Relaxed structures from a DFT study of these cases:
- tetrakis(dimethylamido)molybdenum adsorbed on a full inhibitor layer of (dimethylamino)trimethylsilane (bound by SiMe3(NMe2) → SiC5H14N* + ½ H2; 2.0 per nm²) on bare Mo(110)
- the reaction Mo(NMe2)4 → C8H23MoN4* + H* (by C-H scission; Mo(NMe2)4 = tetrakis(dimethylamido)molybdenum) at a full inhibitor layer of (dimethylamino)trimethylsilane (bound by SiMe3(NMe2) → SiC5H14N* + ½ H2; 2.0 per nm²) on bare Mo(110)
- the reaction [C5H14NSi]* + Mo(NMe2)4 → NMe2* + [C5H14NSi]Mo(NMe2)3* (Mo(NMe2)4 = tetrakis(dimethylamido)molybdenum) at a full inhibitor layer of (dimethylamino)trimethylsilane (bound by SiMe3(NMe2) → SiC5H14N* + ½ H2; 2.0 per nm²) on bare Mo(110)
- the reaction Mo(NMe2)4 → Mo(NMe2)3* + NMe2* (Mo(NMe2)4 = tetrakis(dimethylamido)molybdenum) at a full inhibitor layer of (dimethylamino)trimethylsilane (bound by SiMe3(NMe2) → SiC5H14N* + ½ H2; 2.0 per nm²) on bare Mo(110)
- tetrakis(dimethylamido)molybdenum adsorbed on a full inhibitor layer of (dimethylamino)trimethylsilane (bound by SiMe3(NMe2) → SiC5H14N* + ½ H2; 2.0 per nm²), less one molecule per cell, on bare Mo(110)
- the reaction Mo(NMe2)4 → Mo(NMe2)3* + NMe2* (Mo(NMe2)4 = tetrakis(dimethylamido)molybdenum) at a full inhibitor layer of (dimethylamino)trimethylsilane (bound by SiMe3(NMe2) → SiC5H14N* + ½ H2; 2.0 per nm²), less one molecule per cell, on bare Mo(110)

They can include metastable forms and reference structures, such as a clean host or a free molecule. Learned potentials proposed many of the starting structures, and made any amorphous part.

A slab (C18H52Mo89N6Si2), relaxed in r2SCAN+rVV10 with the first 44 atoms held:
167
Lattice="12.9631 0 0 -6.1003 11.8623 0 0 0 25" pbc="T T F"
Mo 6.482 0 6
Mo 9.15 0.539 6
Mo 11.819 1.078 6
Mo 1.525 1.618 6
Mo 4.194 2.157 6
Mo 6.863 2.696 6
Mo 9.532 3.235 6
Mo -0.762 3.774 6
Mo 1.906 4.314 6
Mo 4.575 4.853 6
Mo 7.244 5.392 6
Mo -3.05 5.931 6
Mo -0.381 6.47 6
Mo 2.288 7.01 6
Mo 4.957 7.549 6
Mo 7.625 8.088 6
Mo -2.669 8.627 6
Mo 0 9.166 6
Mo 2.669 9.706 6
Mo 5.338 10.245 6
Mo -4.957 10.784 6
Mo -2.288 11.323 6
Mo 0 0 8.223
Mo 2.669 0.539 8.223
Mo 5.338 1.078 8.223
Mo 8.007 1.618 8.223
Mo 10.676 2.157 8.223
Mo 0.381 2.696 8.223
Mo 3.05 3.235 8.223
Mo 5.719 3.774 8.223
Mo 8.388 4.314 8.223
Mo -1.906 4.853 8.223
Mo 0.763 5.392 8.223
Mo 3.431 5.931 8.223
Mo 6.1 6.47 8.223
Mo 8.769 7.01 8.223
Mo -1.525 7.549 8.223
Mo 1.144 8.088 8.223
Mo 3.813 8.627 8.223
Mo 6.482 9.166 8.223
Mo -3.813 9.706 8.223
Mo -1.144 10.245 8.223
Mo 1.525 10.784 8.223
Mo 4.194 11.323 8.223
Mo 6.469 0.015 10.449
Mo 11.819 1.088 10.438
Mo -0.759 3.757 10.414
Mo 4.564 4.838 10.448
Mo 4.97 7.552 10.44
Mo 7.61 8.101 10.431
Mo -2.281 11.318 10.448
Mo 9.135 0.52 10.463
Mo 1.532 1.622 10.466
Mo 4.183 2.142 10.464
Mo 6.874 2.709 10.468
Mo 9.534 3.235 10.455
Mo 1.894 4.309 10.466
Mo 7.248 5.396 10.481
Mo 9.892 5.922 10.459
Mo -0.363 6.487 10.478
Mo 2.312 7.049 10.47
Mo -2.674 8.612 10.471
Mo 0.019 9.189 10.483
Mo 2.637 9.696 10.479
Mo 5.31 10.22 10.472
Mo -4.947 10.79 10.462
Mo -0.001 0.033 12.549
Mo 8.012 1.648 12.541
Mo -1.937 4.828 12.548
Mo 0.777 5.404 12.531
Mo 3.456 5.93 12.543
Mo 6.142 6.443 12.54
Mo 4.224 11.331 12.539
Mo 5.316 1.095 12.579
Mo 10.689 2.179 12.567
Mo 3.005 3.281 12.639
Mo 5.688 3.766 12.586
Mo 8.829 6.945 12.637
Mo -1.524 7.592 12.595
Mo 6.549 9.155 12.582
Mo -3.795 9.697 12.578
Mo -1.125 10.239 12.565
Mo 2.647 0.516 12.7
Mo 0.392 2.659 12.656
Mo 8.322 4.244 12.782
Mo 3.818 8.566 12.784
Mo 1.504 10.79 12.798
Mo 1.163 8.142 12.891
C -2.602 6.326 14.312
H -1.872 5.421 14.422
C 1.475 3.158 14.581
H 9.869 0.467 14.665
H 2.554 3.502 14.688
H -1.962 7.134 14.74
H 6.502 8.593 14.732
H 1.698 5.973 14.935
N 4.405 8.469 14.906
H 5.674 10.173 14.912
H 4.697 0.396 14.963
H 0.934 4.001 15.03
N 1.968 11.229 14.956
H 12.325 0.376 15.146
N 2.619 0.53 15.15
H 5.266 6.564 15.088
N 0.848 7.883 15.061
H -0.882 9.112 15.052
Mo 2.469 9.248 15.115
N 8.425 4.284 15.241
C 5.66 9.134 15.241
H 8.594 2.204 15.251
H 10.146 3.041 15.32
H 3.532 6.586 15.345
H -2.925 10.365 15.317
H 4.124 2.02 15.356
H -4.667 10.653 15.357
H 3.981 10.755 15.439
C 3.297 11.628 15.392
H 6.571 3.313 15.468
H 6.475 5.068 15.501
H 0.025 6.002 15.519
C 4.445 7.149 15.536
C 3.968 0.959 15.56
C 0.992 6.515 15.572
H 6.885 0.935 15.717
Si 1.402 1.725 15.743
C 9.116 3.058 15.685
Si 9.312 5.784 15.74
C -3.704 11.04 15.694
H 0.006 11.224 15.671
C 7.069 4.22 15.828
C -0.246 8.586 15.772
H 7.243 7.148 15.898
C 0.942 11.726 15.88
C -0.246 0.889 16.03
H 11.986 1.663 16.288
H -0.862 7.874 16.332
H 5.909 9.074 16.309
H 9.402 0.204 16.394
H 8.66 8.033 16.431
C 8.165 7.057 16.463
H 0.13 9.316 16.495
H 4.153 0.756 16.625
H 1.355 6.46 16.605
H 4.599 7.227 16.621
H 9.106 2.961 16.782
H -3.667 11.038 16.796
H 12.777 0.186 16.868
H 7.11 4.195 16.928
H -1.701 4.626 16.851
H 1.231 11.541 16.922
C -2.498 5.308 17.156
N 2.589 9.052 17.199
H 4.399 10.167 17.3
C 1.933 2.278 17.467
H 2.848 2.874 17.455
H -2.025 6.216 17.544
H 7.923 6.825 17.504
H 0.875 7.943 17.793
H 1.141 2.905 17.889
C 3.727 9.588 17.928
H 9.929 4.849 17.991
H 2.081 1.441 18.157
C 1.797 8.351 18.19
H 4.324 8.79 18.403
H 2.361 7.517 18.645
H 3.395 10.248 18.747
H 1.526 9.024 19.02

A slab (C18H52Mo89N6Si2), relaxed in r2SCAN+rVV10 with the first 44 atoms held:
167
Lattice="12.9631 0 0 -6.1003 11.8623 0 0 0 25" pbc="T T F"
Mo 6.482 0 6
Mo 9.15 0.539 6
Mo 11.819 1.078 6
Mo 1.525 1.618 6
Mo 4.194 2.157 6
Mo 6.863 2.696 6
Mo 9.532 3.235 6
Mo -0.762 3.774 6
Mo 1.906 4.314 6
Mo 4.575 4.853 6
Mo 7.244 5.392 6
Mo -3.05 5.931 6
Mo -0.381 6.47 6
Mo 2.288 7.01 6
Mo 4.957 7.549 6
Mo 7.625 8.088 6
Mo -2.669 8.627 6
Mo 0 9.166 6
Mo 2.669 9.706 6
Mo 5.338 10.245 6
Mo -4.957 10.784 6
Mo -2.288 11.323 6
Mo 0 0 8.223
Mo 2.669 0.539 8.223
Mo 5.338 1.078 8.223
Mo 8.007 1.618 8.223
Mo 10.676 2.157 8.223
Mo 0.381 2.696 8.223
Mo 3.05 3.235 8.223
Mo 5.719 3.774 8.223
Mo 8.388 4.314 8.223
Mo -1.906 4.853 8.223
Mo 0.763 5.392 8.223
Mo 3.431 5.931 8.223
Mo 6.1 6.47 8.223
Mo 8.769 7.01 8.223
Mo -1.525 7.549 8.223
Mo 1.144 8.088 8.223
Mo 3.813 8.627 8.223
Mo 6.482 9.166 8.223
Mo -3.813 9.706 8.223
Mo -1.144 10.245 8.223
Mo 1.525 10.784 8.223
Mo 4.194 11.323 8.223
Mo 6.469 0.015 10.447
Mo 11.82 1.088 10.437
Mo -0.759 3.757 10.413
Mo 4.564 4.839 10.448
Mo 4.969 7.552 10.44
Mo 7.61 8.101 10.431
Mo -2.281 11.318 10.447
Mo 9.136 0.52 10.463
Mo 1.532 1.623 10.466
Mo 4.183 2.142 10.464
Mo 6.873 2.709 10.468
Mo 9.535 3.235 10.453
Mo 1.893 4.31 10.466
Mo 7.247 5.396 10.48
Mo 9.892 5.922 10.459
Mo -0.364 6.488 10.478
Mo 2.312 7.05 10.47
Mo -2.674 8.612 10.472
Mo 0.02 9.189 10.482
Mo 2.637 9.696 10.478
Mo 5.309 10.22 10.47
Mo -4.947 10.789 10.462
Mo -0.001 0.032 12.547
Mo 8.013 1.649 12.54
Mo -1.938 4.828 12.547
Mo 0.777 5.403 12.53
Mo 3.457 5.929 12.543
Mo 6.143 6.443 12.54
Mo 4.226 11.332 12.538
Mo 5.316 1.095 12.578
Mo 10.69 2.18 12.566
Mo 3.006 3.281 12.64
Mo 5.688 3.765 12.587
Mo 8.828 6.945 12.638
Mo -1.525 7.592 12.595
Mo 6.546 9.155 12.58
Mo -3.797 9.697 12.578
Mo -1.124 10.24 12.565
Mo 2.648 0.517 12.699
Mo 0.394 2.658 12.658
Mo 8.322 4.243 12.782
Mo 3.817 8.567 12.783
Mo 1.503 10.79 12.796
Mo 1.164 8.143 12.891
C -2.602 6.326 14.314
H -1.869 5.423 14.42
C 1.476 3.159 14.583
H 9.869 0.466 14.666
H 2.556 3.502 14.691
H -1.964 7.135 14.742
H 6.501 8.6 14.726
H 1.7 5.976 14.942
N 4.404 8.471 14.905
H 5.67 10.177 14.92
H 4.687 0.377 14.97
H 0.936 4.003 15.032
N 1.966 11.232 14.954
H 12.319 0.384 15.146
N 2.611 0.526 15.15
H 5.277 6.571 15.094
N 0.846 7.885 15.062
H -0.884 9.114 15.05
Mo 2.467 9.25 15.115
H 8.591 2.201 15.243
N 8.426 4.282 15.24
C 5.658 9.136 15.241
H 10.144 3.035 15.317
H 3.54 6.58 15.328
H -2.943 10.359 15.311
H -4.685 10.654 15.344
H 4.126 2.005 15.362
H 3.978 10.755 15.441
C 3.295 11.629 15.393
H 6.566 3.318 15.462
H 6.479 5.073 15.506
H 0.025 6.003 15.521
C 4.447 7.149 15.532
C 3.961 0.946 15.566
C 0.991 6.519 15.576
H 6.879 0.938 15.71
Si 1.399 1.725 15.744
C 9.114 3.053 15.681
Si 9.314 5.779 15.742
C -3.721 11.035 15.688
H 0.005 11.224 15.671
C 7.069 4.221 15.827
C -0.248 8.589 15.771
H 7.268 7.173 15.873
C 0.939 11.73 15.877
C -0.252 0.895 16.031
H 11.982 1.671 16.289
H -0.864 7.879 16.332
H 5.911 9.068 16.308
H 9.399 0.205 16.394
C 8.167 7.05 16.466
H 8.68 8.017 16.481
H 0.129 9.321 16.492
H 4.14 0.741 16.632
H 1.351 6.466 16.61
H 4.587 7.226 16.619
H 9.102 2.953 16.777
H -1.698 4.617 16.846
H -3.69 11.029 16.79
H 12.768 0.192 16.869
H 7.111 4.188 16.927
H 1.23 11.55 16.919
C -2.494 5.299 17.155
N 2.588 9.053 17.2
H 4.4 10.165 17.298
C 1.933 2.274 17.469
H 2.851 2.866 17.455
H -2.019 6.205 17.545
H 7.886 6.793 17.492
H 0.867 7.96 17.798
H 1.145 2.905 17.892
C 3.731 9.582 17.925
H 9.933 4.838 17.989
H 2.079 1.437 18.157
C 1.797 8.351 18.191
H 4.331 8.78 18.391
H 2.354 7.505 18.633
H 3.404 10.236 18.751
H 1.541 9.02 19.03

A slab (C18H52Mo89N6Si2), relaxed in r2SCAN+rVV10 with the first 44 atoms held:
167
Lattice="12.9631 0 0 -6.1003 11.8623 0 0 0 25" pbc="T T F"
Mo 6.482 0 6
Mo 9.15 0.539 6
Mo 11.819 1.078 6
Mo 1.525 1.618 6
Mo 4.194 2.157 6
Mo 6.863 2.696 6
Mo 9.532 3.235 6
Mo -0.762 3.774 6
Mo 1.906 4.314 6
Mo 4.575 4.853 6
Mo 7.244 5.392 6
Mo -3.05 5.931 6
Mo -0.381 6.47 6
Mo 2.288 7.01 6
Mo 4.957 7.549 6
Mo 7.625 8.088 6
Mo -2.669 8.627 6
Mo 0 9.166 6
Mo 2.669 9.706 6
Mo 5.338 10.245 6
Mo -4.957 10.784 6
Mo -2.288 11.323 6
Mo 0 0 8.223
Mo 2.669 0.539 8.223
Mo 5.338 1.078 8.223
Mo 8.007 1.618 8.223
Mo 10.676 2.157 8.223
Mo 0.381 2.696 8.223
Mo 3.05 3.235 8.223
Mo 5.719 3.774 8.223
Mo 8.388 4.314 8.223
Mo -1.906 4.853 8.223
Mo 0.763 5.392 8.223
Mo 3.431 5.931 8.223
Mo 6.1 6.47 8.223
Mo 8.769 7.01 8.223
Mo -1.525 7.549 8.223
Mo 1.144 8.088 8.223
Mo 3.813 8.627 8.223
Mo 6.482 9.166 8.223
Mo -3.813 9.706 8.223
Mo -1.144 10.245 8.223
Mo 1.525 10.784 8.223
Mo 4.194 11.323 8.223
Mo 6.471 0.017 10.425
Mo 9.129 0.55 10.446
Mo -0.76 3.744 10.416
Mo 7.605 8.106 10.424
Mo 11.814 1.072 10.462
Mo 1.533 1.618 10.473
Mo 4.19 2.143 10.457
Mo 6.87 2.711 10.467
Mo 9.535 3.238 10.458
Mo 1.898 4.317 10.456
Mo 4.561 4.836 10.453
Mo 7.259 5.396 10.476
Mo 9.909 5.934 10.465
Mo -0.379 6.484 10.486
Mo 2.318 7.042 10.466
Mo 4.963 7.53 10.452
Mo -2.689 8.616 10.462
Mo -0.002 9.158 10.495
Mo 2.683 9.715 10.458
Mo 5.319 10.223 10.461
Mo -4.944 10.803 10.465
Mo -2.284 11.323 10.465
Mo 0.759 5.398 12.497
Mo 6.144 6.459 12.538
Mo 6.554 9.132 12.539
Mo -1.151 10.246 12.549
Mo 0.042 0.025 12.597
Mo 5.348 1.088 12.594
Mo 8.009 1.62 12.567
Mo 10.674 2.197 12.588
Mo 0.354 2.683 12.628
Mo 5.661 3.76 12.567
Mo -1.964 4.843 12.569
Mo 3.41 5.923 12.583
Mo 8.825 6.986 12.634
Mo -3.795 9.676 12.577
Mo 2.662 0.543 12.72
Mo 2.98 3.261 12.658
Mo 8.295 4.273 12.744
Mo 1.139 8.191 12.72
Mo 1.559 10.785 12.659
Mo 4.211 11.366 12.679
Mo -1.475 7.546 12.757
Mo 3.882 8.621 12.803
C -2.794 6.229 14.346
C 1.655 3.319 14.539
H -2.057 5.342 14.473
N -0.152 7.88 14.514
H 0.535 3.129 14.617
H 2.35 6.647 14.677
H 4.005 5.972 14.843
H -2.214 7.07 14.781
H -0.628 9.933 14.768
Mo 2.917 10.001 14.776
N 4.448 11.465 14.848
H 4.935 1.686 14.949
H 1.736 4.353 14.912
H 5.772 4.441 14.902
H 6.44 6.105 14.924
H 6.248 10.354 14.911
H -1.098 11.77 14.879
H 12.529 0.269 14.975
H 0.319 5.853 14.954
N 3.842 8.081 14.982
N 3.067 0.712 15.19
H 10.606 1.679 15.236
N 7.862 4.569 15.226
C 3.298 6.758 15.211
H 5.954 8.221 15.191
H 8.995 0.943 15.286
C -0.6 8.996 15.342
H -3.11 10.47 15.292
C 5.81 11.267 15.313
C 4.527 0.759 15.381
H 7.237 2.572 15.412
C 6.511 5.108 15.379
C 10.038 0.778 15.547
C 0.08 6.793 15.465
Si 9.11 5.751 15.784
C 5.047 8.239 15.81
H -1.597 8.803 15.769
H -4.607 11.276 15.764
C -3.524 11.333 15.826
Si 2.324 2.229 15.866
H 8.897 2.884 15.944
C 7.889 3.28 15.938
H 7.943 7.942 15.88
H -0.808 6.598 16.079
H 0.891 7.051 16.154
H 0.109 9.179 16.156
H 1.187 11.718 16.178
H 4.447 3.505 16.27
H 3.128 6.511 16.272
H 4.814 0.724 16.442
H 6.223 5.201 16.439
H 5.031 9.179 16.363
H 5.878 11.243 16.414
H 5.122 7.433 16.548
H 10.137 0.668 16.639
H 0.068 1.428 16.641
H 10.776 4.08 16.629
C 8.379 7.259 16.611
N 2.226 9.957 16.669
C 3.602 3.168 16.868
H -3.217 11.273 16.881
H 7.537 3.385 16.975
C 0.984 1.791 17.105
C 10.162 4.87 17.07
H -3.765 7.787 17.11
C 1.423 11.104 17.054
H 3.113 4.055 17.282
H 7.632 7.021 17.371
H -2.124 5.594 17.531
H 3.046 8.232 17.528
H 0.464 10.793 17.501
H 0.731 2.72 17.625
H 3.987 2.585 17.709
C 2.431 9.087 17.801
H 1.939 11.734 17.796
H 1.299 1.068 17.86
H 9.564 4.43 17.872
H 1.473 8.71 18.196
H 2.928 9.615 18.631
